Relaxed structures from a DFT study of interstitial H in amorphous Ga-Zn oxide (Ga:Zn = 2:1)

They can include metastable forms and reference structures, such as a clean host or a free molecule. Learned potentials proposed many of the starting structures, and made any amorphous part.

A periodic cell (Ga48HO96Zn24, charge +1), relaxed in r2SCAN:
169
Lattice="12.8389 0 0 0 12.8389 0 0 0 12.8389" pbc="T T T"
O 1.377 3.964 0.057
Zn 9.325 7.817 0.096
Zn 4.416 8.23 0.196
O 11.346 10.742 0.194
Ga 12.401 3.932 0.333
O 11.763 2.119 0.395
O 5.887 9.539 0.508
O 5.141 12.286 0.538
O 0.718 12.528 0.482
Ga 7.755 3.006 0.64
O 7.092 4.713 0.562
O 4.825 6.362 0.617
O 6.315 1.928 0.659
O 9.263 12.548 0.818
Zn 3.28 11.418 0.921
Ga 10.088 1.418 0.98
Zn 2.659 2.846 1.048
O 7.742 7.635 1.265
O 3.199 9.268 1.271
O 10.801 8.058 1.44
Ga 12.767 0.934 1.522
Ga 11.972 6.647 1.481
Ga 1.453 8.82 1.718
O 9.097 2.728 1.831
O 11.713 4.826 1.827
Ga 11.36 9.807 1.772
Ga 7.406 5.959 1.953
Ga 6.966 9.146 1.956
O 1.203 2.031 2.207
H 6.183 2.122 2.152
Ga 4.393 5.626 2.212
O 0.796 7.1 2.205
O 3.842 3.851 2.257
O 7.402 10.934 2.274
O 0.244 10.113 2.387
O 11.174 0.737 2.485
Zn 5.753 11.988 2.462
Ga 8.978 11.823 2.571
Zn 10.179 4.079 2.783
O 9.025 5.65 2.759
O 3.817 11.54 2.83
O 10.206 10.545 2.989
O 6.292 2.441 3.114
O 6.015 5.771 3.125
Zn 3.969 9.532 3.094
O 3.359 6.544 3.38
O 5.742 8.917 3.396
Ga 1.607 6.073 3.534
Ga 4.648 3.056 3.729
O 8.709 0.39 3.792
O 2.205 9.208 3.781
Ga 1.664 2.482 3.882
Ga 10.423 1.254 4.125
O 3.37 1.728 4.12
O 1.338 4.34 4.084
O 8.408 8.427 4.118
Ga 0.96 10.585 4.096
Ga 9.217 6.764 4.201
O 5.682 12.836 4.191
Ga 3.581 12.672 4.335
Ga 7.067 1.185 4.357
O 10.212 3.032 4.386
O 10.906 7.474 4.405
O 1.63 12.284 4.423
Zn 10.333 9.482 4.662
Zn 5.109 6.052 4.865
Ga 6.82 8.844 4.894
O 0.957 6.745 5.134
O 4.823 4.121 5.186
O 12.331 10.206 5.151
O 11.334 0.411 5.418
O 0.656 2.297 5.391
Zn 2.417 8.064 5.353
Zn 8.807 3.585 5.585
O 8.726 5.597 5.577
Ga 12.056 6.815 5.63
Zn 0.388 0.386 5.704
O 7.274 2.353 5.734
Ga 0.544 4.086 5.818
O 6.399 7.329 5.975
O 6.767 10.32 5.988
O 3.773 6.887 6.113
O 3.916 12.134 6.146
O 11.805 5.047 6.209
O 9.865 10.326 6.312
O 1.786 9.402 6.524
Zn 10.703 11.927 6.515
Zn 5.686 3.243 6.644
Ga 0 9.576 6.793
Ga 7.881 6.548 6.9
Ga 5.376 11.189 6.85
O 11.948 7.937 7.109
O 1.695 4.437 7.205
Zn 8.283 9.94 7.227
Ga 3.134 5.649 7.293
Zn 5.035 7.987 7.254
O 8.867 8.028 7.287
O 1.16 0.122 7.431
O 9.544 3.357 7.43
Ga 2.976 0.046 7.575
O 4.598 9.752 7.679
Ga 10.851 4.572 7.804
O 4.294 4.383 7.936
O 3.775 1.605 8.02
Zn 2.679 9.758 8.089
Ga 10.463 7.828 8.184
O 5.934 12.358 8.216
O 12.83 10.485 8.34
O 6.461 2.959 8.43
O 7.486 5.562 8.357
O 11.057 12.313 8.371
Zn 2.827 3.148 8.524
O 2.226 6.559 8.619
Ga 8.268 2.917 8.672
O 12.312 4.053 8.757
O 10.201 6.072 8.764
Zn 5.451 1.343 8.948
O 4.894 6.974 8.899
Zn 5.773 4.844 9.042
O 2.728 11.629 9.027
Ga 0.826 5.362 9.058
O 7.791 10.322 9.059
Ga 0.823 12.164 9.124
O 8.435 1.184 9.393
O 10.434 9.134 9.51
Ga 11.383 10.768 9.528
Ga 10.101 0.437 9.553
Ga 6.554 11.497 9.699
Zn 0.062 2.48 9.769
O 2.519 9.086 9.917
O 1.779 3.952 9.979
Ga 8.566 5.903 9.955
O 12.68 6.646 10.005
Ga 3.301 7.398 9.99
O 1.132 0.948 10.092
O 8.82 4.005 10.124
O 7.815 7.732 10.054
O 11.067 1.85 10.167
Ga 6.065 7.392 10.295
Ga 8.725 9.323 10.284
Ga 3.325 10.616 10.555
O 12.811 11.313 10.639
O 10.057 11.739 10.629
O 5.138 10.839 10.732
O 5.72 1.131 10.834
O 6.408 5.586 10.793
Ga 10.086 3.07 11.077
Ga 11.374 6.03 11.139
Zn 7.614 0.966 11.22
O 4.686 8.104 11.175
O 2.47 6.47 11.399
O 7.435 11.837 11.402
O 9.639 6.504 11.47
O 11.392 4.213 11.612
Ga 2.496 4.638 11.576
Zn 0.855 7.586 11.587
Zn 1.832 0.494 11.802
O 4.171 3.967 11.917
O 2.488 11.362 11.995
O 8.904 9.582 12.096
O 8.927 2.106 12.201
Ga 5.54 5.069 12.333
Ga 9.69 11.263 12.346
Ga 0.339 10.907 12.401
Ga 6.06 11.041 12.371
Ga 4.968 1.186 12.498
O 12.458 6.395 12.591
O 3.207 1.36 12.827
O 0.763 9.111 12.777

A periodic cell (Ga48HO96Zn24, charge +1), relaxed in HSE06:
169
Lattice="12.8389 0 0 0 12.8389 0 0 0 12.8389" pbc="T T T"
O 1.362 3.959 0.053
Zn 9.325 7.824 0.099
Zn 4.429 8.227 0.198
O 11.356 10.726 0.198
Ga 12.393 3.929 0.34
O 11.752 2.123 0.4
O 5.892 9.548 0.502
O 5.144 12.288 0.535
O 0.696 12.53 0.467
Ga 7.744 3.007 0.641
O 7.083 4.714 0.566
O 4.821 6.357 0.628
O 6.304 1.936 0.67
O 9.28 12.542 0.813
Zn 3.291 11.417 0.919
Ga 10.082 1.419 0.982
Zn 2.658 2.847 1.037
O 7.745 7.641 1.276
O 3.199 9.267 1.272
O 10.816 8.054 1.435
Ga 12.762 0.937 1.513
Ga 11.984 6.647 1.48
Ga 1.457 8.818 1.712
O 9.093 2.73 1.819
O 11.708 4.833 1.824
Ga 11.371 9.799 1.776
Ga 7.399 5.963 1.953
Ga 6.962 9.154 1.951
O 1.202 2.02 2.205
H 6.181 2.122 2.154
Ga 4.392 5.616 2.218
O 0.805 7.1 2.204
O 3.838 3.847 2.264
O 7.409 10.937 2.266
O 0.253 10.1 2.391
O 11.174 0.741 2.477
Zn 5.759 11.986 2.469
Ga 8.985 11.818 2.564
Zn 10.167 4.083 2.775
O 9.008 5.652 2.771
O 3.825 11.546 2.835
O 10.208 10.539 2.978
O 6.284 2.429 3.115
O 6.01 5.776 3.121
Zn 3.966 9.541 3.092
O 3.356 6.526 3.385
O 5.75 8.935 3.393
Ga 1.607 6.069 3.532
Ga 4.646 3.047 3.727
O 8.715 0.387 3.78
O 2.214 9.207 3.794
Ga 1.664 2.485 3.873
Ga 10.428 1.25 4.118
O 3.364 1.726 4.116
O 1.333 4.339 4.076
O 8.408 8.424 4.134
Ga 0.965 10.575 4.098
O 5.689 0.003 4.195
Ga 9.212 6.765 4.207
Ga 3.577 12.672 4.337
Ga 7.077 1.181 4.35
O 10.211 3.024 4.372
O 10.898 7.467 4.418
O 1.636 12.269 4.428
Zn 10.334 9.491 4.666
Zn 5.102 6.043 4.867
Ga 6.819 8.847 4.891
O 0.948 6.737 5.123
O 12.343 10.19 5.149
O 4.839 4.108 5.179
O 11.337 0.403 5.404
O 0.662 2.303 5.382
Zn 2.402 8.052 5.362
Zn 8.828 3.584 5.589
O 8.721 5.603 5.583
Ga 12.055 6.813 5.632
Zn 0.394 0.393 5.701
O 7.294 2.346 5.721
Ga 0.558 4.089 5.814
O 6.4 7.335 5.973
O 6.761 10.32 5.984
O 3.771 6.88 6.12
O 11.82 5.046 6.212
O 3.922 12.15 6.151
O 9.855 10.353 6.302
O 1.775 9.373 6.548
Zn 10.685 11.956 6.536
Zn 5.711 3.233 6.629
Ga 12.837 9.573 6.795
Ga 5.379 11.197 6.843
Ga 7.881 6.558 6.898
O 11.939 7.94 7.103
O 1.712 4.433 7.194
Zn 8.282 9.948 7.22
Ga 3.142 5.648 7.305
Zn 5.035 7.983 7.253
O 8.862 8.035 7.295
O 1.165 0.126 7.431
O 9.555 3.37 7.438
Ga 2.976 0.05 7.58
O 4.601 9.756 7.652
Ga 10.866 4.578 7.803
O 4.305 4.385 7.934
O 3.774 1.594 8.052
Zn 2.696 9.763 8.085
Ga 10.461 7.839 8.177
O 5.943 12.349 8.219
O 12.802 10.513 8.317
O 6.478 2.956 8.417
O 7.486 5.586 8.363
O 11.036 12.329 8.385
Zn 2.837 3.157 8.511
O 2.228 6.546 8.628
Ga 8.281 2.922 8.675
O 10.205 6.08 8.742
O 12.323 4.06 8.756
O 4.888 6.982 8.899
Zn 5.463 1.339 8.954
Zn 5.789 4.828 9.039
O 2.719 11.626 9.023
Ga 0.834 5.361 9.076
O 7.781 10.3 9.062
Ga 0.819 12.161 9.116
O 8.446 1.2 9.4
O 10.425 9.146 9.5
Ga 11.373 10.779 9.525
Ga 10.103 0.451 9.576
Ga 6.541 11.468 9.693
Zn 0.053 2.475 9.769
Ga 8.594 5.917 9.935
O 2.532 9.084 9.912
O 1.785 3.951 9.98
O 12.679 6.636 10.013
Ga 3.305 7.397 9.993
O 1.11 0.935 10.091
O 8.825 4.021 10.119
O 7.808 7.719 10.079
O 11.057 1.869 10.18
Ga 6.06 7.365 10.296
Ga 8.721 9.31 10.283
Ga 3.31 10.619 10.554
O 12.813 11.29 10.628
O 10.066 11.754 10.643
O 5.12 10.838 10.73
O 5.717 1.159 10.845
O 6.37 5.568 10.797
Ga 10.072 3.082 11.088
Zn 7.607 0.961 11.213
Ga 11.383 6.03 11.154
O 4.691 8.091 11.176
O 2.469 6.465 11.39
O 7.412 11.834 11.381
O 9.654 6.52 11.455
O 11.373 4.221 11.633
Ga 2.485 4.636 11.58
Zn 0.859 7.583 11.589
Zn 1.829 0.488 11.798
O 4.147 3.968 11.958
O 2.482 11.359 11.996
O 8.916 9.588 12.086
O 8.912 2.117 12.201
Ga 5.525 5.065 12.344
Ga 9.714 11.254 12.349
Ga 0.339 10.904 12.393
Ga 6.049 11.046 12.361
Ga 4.966 1.191 12.504
O 12.467 6.396 12.595
O 3.207 1.356 12.82
O 0.773 9.114 12.777

A periodic cell (Ga48HO96Zn24, charge -1), relaxed in r2SCAN:
169
Lattice="12.8389 0 0 0 12.8389 0 0 0 12.8389" pbc="T T T"
Zn 9.315 7.911 0.043
O 11.272 10.717 0.028
O 1.421 4.001 0.077
Zn 4.349 8.179 0.199
Ga 12.427 4.063 0.322
O 0.61 12.528 0.347
O 11.851 2.231 0.395
O 5.8 9.512 0.532
O 5.215 12.258 0.53
O 4.765 6.314 0.573
O 6.9 4.601 0.757
O 9.287 12.578 0.792
Ga 10.107 1.497 0.865
Zn 2.768 2.825 0.919
Zn 3.392 11.293 0.913
Ga 7.249 2.853 1.331
O 7.771 7.652 1.312
O 3.188 9.207 1.338
Ga 12.786 0.987 1.437
O 10.789 8.109 1.351
Ga 1.42 8.794 1.738
Ga 11.335 9.852 1.656
O 8.996 2.664 1.786
Ga 11.827 6.621 1.794
O 11.642 4.746 1.865
Ga 7.354 5.975 1.944
Ga 6.938 9.162 1.922
O 1.374 1.895 2.104
O 3.909 3.823 2.195
Ga 4.399 5.611 2.198
O 0.79 7.083 2.229
O 7.397 10.939 2.234
O 0.226 10.123 2.339
O 11.201 0.791 2.412
Ga 8.966 11.874 2.473
Zn 5.782 12.029 2.478
Zn 10.1 3.996 2.737
O 8.886 5.543 2.809
O 3.884 11.483 2.846
O 6.374 2.388 2.917
O 10.199 10.606 2.894
O 5.983 5.862 3.14
Zn 3.997 9.463 3.158
O 3.378 6.558 3.347
O 5.836 8.916 3.444
Ga 1.653 6.046 3.517
Ga 4.758 2.992 3.622
O 8.733 0.374 3.763
Ga 1.737 2.442 3.772
O 11.162 6.803 3.764
O 2.202 9.211 3.836
O 1.362 4.287 3.987
Ga 10.474 1.204 4.084
O 3.443 1.704 4.056
Ga 9.339 6.737 4.123
Ga 0.921 10.572 4.061
O 5.728 0.055 4.189
Ga 7.129 1.243 4.28
O 8.67 8.457 4.313
Ga 3.589 12.655 4.316
O 10.195 2.971 4.362
O 1.64 12.241 4.384
Zn 10.217 9.952 4.705
Zn 5.106 6.07 4.864
Ga 6.962 8.839 4.922
O 12.245 10.119 5.013
O 4.873 4.101 5.074
O 1.019 6.668 5.139
O 0.679 2.199 5.243
O 11.361 0.241 5.318
Ga 12.047 6.545 5.334
Zn 2.354 8.096 5.439
O 7.321 2.436 5.643
Zn 8.892 3.642 5.602
Zn 0.395 0.317 5.67
Ga 0.599 3.965 5.747
O 8.944 5.721 5.652
O 6.491 7.338 5.992
O 6.812 10.326 5.987
O 11.839 4.859 6.093
O 3.781 6.914 6.095
O 3.909 12.154 6.117
O 9.819 10.616 6.402
Zn 5.754 3.318 6.561
O 11.547 7.745 6.573
Ga 12.58 9.333 6.619
O 1.553 9.399 6.58
Ga 5.384 11.185 6.796
Zn 10.52 12.303 6.812
Ga 8.047 6.694 6.947
O 1.848 4.291 7.022
Ga 3.107 5.636 7.227
Zn 5.087 7.983 7.246
Zn 8.276 10.111 7.35
O 1.188 0.106 7.403
O 9.555 3.472 7.446
O 4.468 9.736 7.445
O 8.859 8.223 7.512
Ga 3.002 0.037 7.594
H 9.481 0.361 7.711
Ga 10.882 4.696 7.76
O 4.34 4.433 7.88
O 3.76 1.624 8.01
Zn 2.602 9.855 8.028
O 5.918 12.372 8.113
Ga 10.597 8.064 8.251
O 11.985 9.45 8.303
O 6.517 3.025 8.354
Zn 2.829 3.192 8.434
O 7.528 5.681 8.369
O 2.165 6.565 8.536
O 11.669 12.215 8.539
Ga 8.324 2.957 8.72
O 12.391 4.229 8.674
O 10.259 6.213 8.717
Zn 5.521 1.4 8.771
O 4.853 7.008 8.895
Zn 5.823 4.883 8.982
O 2.692 11.669 9.037
Ga 0.798 5.497 9.195
O 7.659 10.47 9.159
Ga 0.639 12.438 9.151
Ga 10.122 0.447 9.309
O 8.393 1.289 9.539
Ga 11.369 10.605 9.64
O 11.081 1.964 9.757
Zn 0.071 2.658 9.797
O 2.549 9.134 9.83
Ga 6.482 11.798 9.793
O 1.789 4.002 9.94
Ga 8.673 5.987 9.907
Ga 3.247 7.437 9.94
O 10.25 9.056 9.896
O 8.893 4.086 10.127
O 1.089 1.066 10.178
O 12.653 6.735 10.163
O 7.714 7.71 10.209
Ga 8.511 9.361 10.342
Ga 5.98 7.315 10.363
Ga 3.357 10.643 10.526
O 0.146 11.075 10.485
O 10.104 11.813 10.513
O 5.669 0.695 10.568
O 6.282 5.508 10.808
O 5.191 10.789 10.755
Ga 10.191 3.037 10.963
O 4.598 8.091 11.186
Ga 11.354 6.042 11.268
O 2.407 6.459 11.32
Zn 7.691 1.126 11.395
O 11.548 4.182 11.46
O 9.618 6.486 11.526
O 7.524 11.914 11.534
Ga 2.497 4.635 11.562
Zn 1.86 0.441 11.811
Zn 0.798 7.498 11.776
O 4.11 3.884 11.951
O 2.544 11.329 12.02
O 9.355 1.893 12.063
O 8.691 9.669 12.182
Ga 9.536 11.366 12.217
Ga 5.011 1.01 12.29
Ga 0.301 10.874 12.327
Ga 5.513 4.942 12.363
Ga 6.16 10.978 12.38
O 3.295 1.313 12.715
O 6.503 1.963 12.778
O 12.388 6.281 12.798
O 0.765 9.102 12.797

A periodic cell (Ga48HO96Zn24, charge -1), relaxed in HSE06:
169
Lattice="12.8389 0 0 0 12.8389 0 0 0 12.8389" pbc="T T T"
Zn 9.313 7.909 0.049
O 11.277 10.711 0.031
O 1.408 4 0.074
Zn 4.364 8.178 0.202
Ga 12.42 4.059 0.327
O 0.598 12.529 0.339
O 11.845 2.232 0.404
O 5.806 9.52 0.536
O 5.208 12.256 0.531
O 4.761 6.313 0.587
O 6.886 4.603 0.764
O 9.3 12.571 0.783
Ga 10.103 1.497 0.862
Zn 2.768 2.827 0.911
Zn 3.396 11.287 0.913
Ga 7.245 2.856 1.327
O 7.765 7.655 1.32
O 3.184 9.209 1.338
Ga 12.784 0.988 1.432
O 10.795 8.111 1.355
Ga 1.419 8.796 1.733
Ga 11.339 9.852 1.658
O 8.992 2.668 1.77
Ga 11.829 6.625 1.794
O 11.634 4.756 1.856
Ga 7.343 5.979 1.945
Ga 6.939 9.168 1.925
O 1.369 1.892 2.105
O 3.91 3.817 2.201
Ga 4.396 5.603 2.205
O 0.788 7.089 2.228
O 7.404 10.942 2.229
O 0.227 10.116 2.345
O 11.201 0.792 2.405
Ga 8.972 11.874 2.463
Zn 5.785 12.024 2.486
Zn 10.086 4.005 2.725
O 8.869 5.549 2.813
O 6.38 2.39 2.914
O 10.202 10.609 2.888
O 3.888 11.488 2.855
O 5.974 5.872 3.138
Zn 3.994 9.474 3.156
O 3.367 6.539 3.347
O 5.841 8.93 3.445
Ga 1.645 6.042 3.51
Ga 4.763 2.981 3.617
O 8.739 0.376 3.745
Ga 1.742 2.446 3.764
O 11.153 6.792 3.769
O 2.206 9.212 3.846
O 3.443 1.7 4.045
O 1.357 4.286 3.978
Ga 10.477 1.205 4.074
Ga 9.332 6.738 4.124
Ga 0.923 10.565 4.062
O 5.734 0.071 4.185
Ga 7.14 1.245 4.271
O 10.195 2.969 4.344
O 8.664 8.454 4.317
Ga 3.586 12.656 4.32
O 1.644 12.228 4.391
Zn 10.222 9.963 4.707
Zn 5.102 6.055 4.869
Ga 6.961 8.84 4.923
O 12.254 10.121 5.022
O 4.893 4.083 5.067
O 1.006 6.658 5.125
O 0.709 2.208 5.247
O 11.364 0.269 5.322
Ga 12.039 6.537 5.333
Zn 2.344 8.078 5.438
O 7.34 2.43 5.631
Zn 8.915 3.636 5.605
Zn 0.402 0.33 5.667
Ga 0.616 3.972 5.743
O 8.938 5.726 5.65
O 6.492 7.341 5.99
O 6.797 10.321 5.987
O 11.852 4.854 6.097
O 3.779 6.902 6.099
O 3.916 12.171 6.123
O 9.786 10.654 6.382
Zn 5.779 3.303 6.549
O 11.553 7.739 6.571
Ga 12.586 9.318 6.616
O 1.55 9.36 6.603
Ga 5.38 11.186 6.8
Zn 10.521 12.318 6.811
Ga 8.047 6.698 6.942
O 1.859 4.298 7.018
Ga 3.118 5.638 7.246
Zn 5.082 7.98 7.242
Zn 8.267 10.119 7.346
O 1.189 0.094 7.406
O 4.463 9.735 7.424
O 9.563 3.482 7.453
O 8.856 8.228 7.501
Ga 2.998 0.038 7.601
H 9.478 0.388 7.722
Ga 10.894 4.698 7.762
O 4.349 4.433 7.883
O 3.757 1.612 8.039
Zn 2.611 9.85 8.031
O 5.922 12.358 8.122
Ga 10.587 8.073 8.237
O 6.53 3.015 8.347
O 11.951 9.469 8.277
Zn 2.839 3.198 8.428
O 7.53 5.695 8.37
O 11.662 12.226 8.546
O 2.172 6.556 8.552
Ga 8.334 2.959 8.722
O 12.398 4.238 8.678
O 10.261 6.22 8.698
Zn 5.527 1.389 8.779
O 4.851 7.016 8.895
Zn 5.839 4.867 8.981
O 2.69 11.663 9.034
Ga 0.629 12.441 9.149
Ga 0.804 5.497 9.207
O 7.652 10.457 9.166
Ga 10.125 0.455 9.319
O 8.403 1.302 9.548
Ga 11.36 10.61 9.632
O 11.076 1.973 9.767
Zn 0.066 2.657 9.798
O 2.565 9.132 9.836
Ga 6.477 11.781 9.8
O 1.791 4.003 9.945
Ga 8.693 5.997 9.893
Ga 3.256 7.437 9.95
O 10.245 9.062 9.88
O 8.898 4.096 10.122
O 1.08 1.06 10.173
O 12.652 6.724 10.171
O 7.714 7.7 10.216
Ga 8.511 9.351 10.34
Ga 5.983 7.297 10.355
Ga 3.347 10.65 10.525
O 0.137 11.072 10.477
O 10.103 11.815 10.513
O 5.676 0.687 10.576
O 6.254 5.497 10.81
O 5.177 10.792 10.762
Ga 10.181 3.042 10.967
O 4.612 8.074 11.189
Ga 11.36 6.04 11.281
O 2.406 6.459 11.322
Zn 7.692 1.115 11.4
O 11.532 4.185 11.478
O 9.629 6.495 11.514
O 7.516 11.9 11.534
Ga 2.486 4.639 11.566
Zn 1.859 0.439 11.809
Zn 0.797 7.499 11.777
O 4.092 3.897 11.977
O 2.538 11.331 12.018
O 9.354 1.897 12.065
O 8.706 9.665 12.172
Ga 9.547 11.356 12.214
Ga 5.013 1.006 12.292
Ga 0.296 10.876 12.319
Ga 5.5 4.949 12.371
Ga 6.148 10.983 12.38
O 3.3 1.32 12.697
O 6.502 1.953 12.787
O 12.389 6.289 12.802
O 0.767 9.11 12.796

A periodic cell (Ga48HO96Zn24, charge -1), relaxed in r2SCAN:
169
Lattice="12.8389 0 0 0 12.8389 0 0 0 12.8389" pbc="T T T"
O 1.444 3.98 0.052
Zn 9.325 7.839 0.068
Zn 4.48 8.195 0.224
O 11.225 10.751 0.208
Ga 12.46 3.958 0.347
O 0.698 12.536 0.45
O 11.833 2.185 0.463
O 4.762 6.298 0.543
O 5.211 12.256 0.559
O 6.937 4.585 0.739
O 5.925 9.476 0.653
Ga 10.075 1.433 0.922
Zn 3.341 11.364 0.905
O 9.246 12.525 0.932
Zn 2.712 2.782 0.985
O 7.735 7.556 1.176
O 3.191 9.247 1.223
Ga 7.246 2.848 1.351
Ga 12.78 0.949 1.526
Ga 11.962 6.657 1.509
O 10.782 8.064 1.455
O 9.027 2.722 1.734
Ga 1.442 8.82 1.681
O 11.718 4.833 1.839
Ga 11.331 9.825 1.785
Ga 7.434 5.925 1.955
O 3.96 3.78 2.131
Ga 7.054 9.018 2.112
O 1.325 1.942 2.167
Ga 4.438 5.577 2.161
O 0.796 7.107 2.206
O 0.255 10.152 2.314
O 7.415 10.858 2.358
O 11.193 0.763 2.493
Zn 5.791 11.935 2.509
Ga 8.974 11.786 2.637
Zn 10.159 4.011 2.733
O 9.055 5.63 2.772
O 3.845 11.516 2.828
O 6.396 2.403 2.946
O 6.025 5.787 3.117
Zn 3.969 9.5 3.052
O 10.214 10.509 3.083
O 3.369 6.455 3.325
O 5.66 8.802 3.395
Ga 1.622 6.006 3.487
Ga 4.752 2.993 3.616
O 2.215 9.193 3.732
O 8.704 0.387 3.797
Ga 1.694 2.388 3.871
O 8.193 8.348 3.885
O 1.34 4.26 4.012
Ga 1.078 10.655 3.992
O 3.432 1.731 4.097
O 5.684 0.069 4.168
Ga 10.445 1.18 4.174
Ga 9.223 6.824 4.167
Ga 7.097 1.233 4.316
Ga 3.631 12.681 4.334
O 10.184 2.973 4.353
O 1.674 12.357 4.377
O 10.889 7.558 4.464
Zn 5.044 6.024 4.824
Zn 10.683 9.621 4.755
Ga 6.71 8.719 4.905
O 12.516 10.271 5.041
O 4.843 4.079 5.081
O 0.972 6.69 5.064
O 0.547 2.204 5.287
Zn 2.321 8.088 5.364
O 11.196 0.175 5.47
Zn 8.839 3.644 5.57
O 8.755 5.684 5.575
Ga 12.091 6.797 5.623
Zn 0.257 0.271 5.735
O 7.28 2.42 5.685
Ga 0.505 4.008 5.734
O 6.628 10.257 5.885
O 6.325 7.236 5.983
O 11.779 4.997 6.069
O 3.712 6.882 6.07
O 3.925 12.098 6.135
O 1.713 9.407 6.534
Zn 5.715 3.314 6.598
O 10.735 9.842 6.73
Zn 8.411 10.359 6.73
Zn 10.172 11.945 6.719
Ga 12.722 9.641 6.794
Ga 7.908 6.645 6.908
Ga 5.336 11.105 6.904
O 1.741 4.322 7.057
O 8.676 8.302 7.086
Ga 3.083 5.605 7.211
O 12.134 7.767 7.172
Zn 4.971 7.94 7.253
O 1.185 0.125 7.401
O 9.547 3.457 7.408
Ga 2.997 0.028 7.559
Ga 10.821 4.746 7.727
O 4.513 9.691 7.716
Ga 10.408 8.199 7.823
O 4.318 4.396 7.871
O 3.771 1.615 7.971
Zn 2.546 9.75 8.125
O 5.91 12.323 8.188
O 7.465 5.633 8.338
O 6.513 3.007 8.415
Zn 2.811 3.162 8.44
O 0.112 10.493 8.41
O 11.123 12.366 8.409
O 10.077 6.316 8.467
O 2.226 6.542 8.563
Ga 8.336 2.944 8.694
O 12.292 4.249 8.695
Zn 5.512 1.378 8.762
H 8.43 11.201 8.801
O 4.893 6.944 8.924
Zn 5.774 4.879 9.039
O 2.77 11.641 9.045
Ga 0.784 5.489 9.087
Ga 0.831 12.196 9.114
O 7.783 10.592 9.218
O 8.454 1.222 9.444
O 10.413 9.205 9.453
Ga 11.421 10.805 9.517
Ga 10.167 0.511 9.62
Zn 0.135 2.58 9.682
Ga 8.66 5.992 9.822
O 11.143 2.02 9.905
O 1.743 3.983 9.914
O 7.792 7.816 9.942
Ga 6.409 11.832 9.907
Ga 3.322 7.388 9.979
O 2.541 9.078 9.958
O 1.15 0.986 10.057
O 8.936 4.082 10.096
O 12.673 6.744 10.057
Ga 6.084 7.381 10.315
Ga 8.757 9.333 10.266
O 5.705 0.704 10.599
Ga 3.398 10.605 10.56
O 10.073 11.783 10.645
O 12.806 11.375 10.681
O 6.474 5.601 10.814
O 5.234 10.726 10.826
Ga 10.188 3.087 11.05
Ga 11.405 6.08 11.19
O 4.7 8.083 11.192
O 2.434 6.461 11.338
Zn 7.692 1.095 11.404
O 9.668 6.589 11.377
Ga 2.518 4.631 11.519
O 11.466 4.257 11.616
Zn 0.871 7.65 11.57
O 7.525 11.881 11.63
O 4.214 3.98 11.697
Zn 1.842 0.444 11.756
O 9.398 1.778 12.038
O 2.598 11.406 11.984
O 8.862 9.579 12.079
Ga 5.011 1.01 12.335
Ga 5.581 5.001 12.311
Ga 9.516 11.34 12.332
Ga 0.197 10.931 12.439
Ga 6.173 10.933 12.484
O 12.488 6.436 12.63
O 3.286 1.375 12.667
O 6.525 1.939 12.797
O 0.732 9.154 12.754
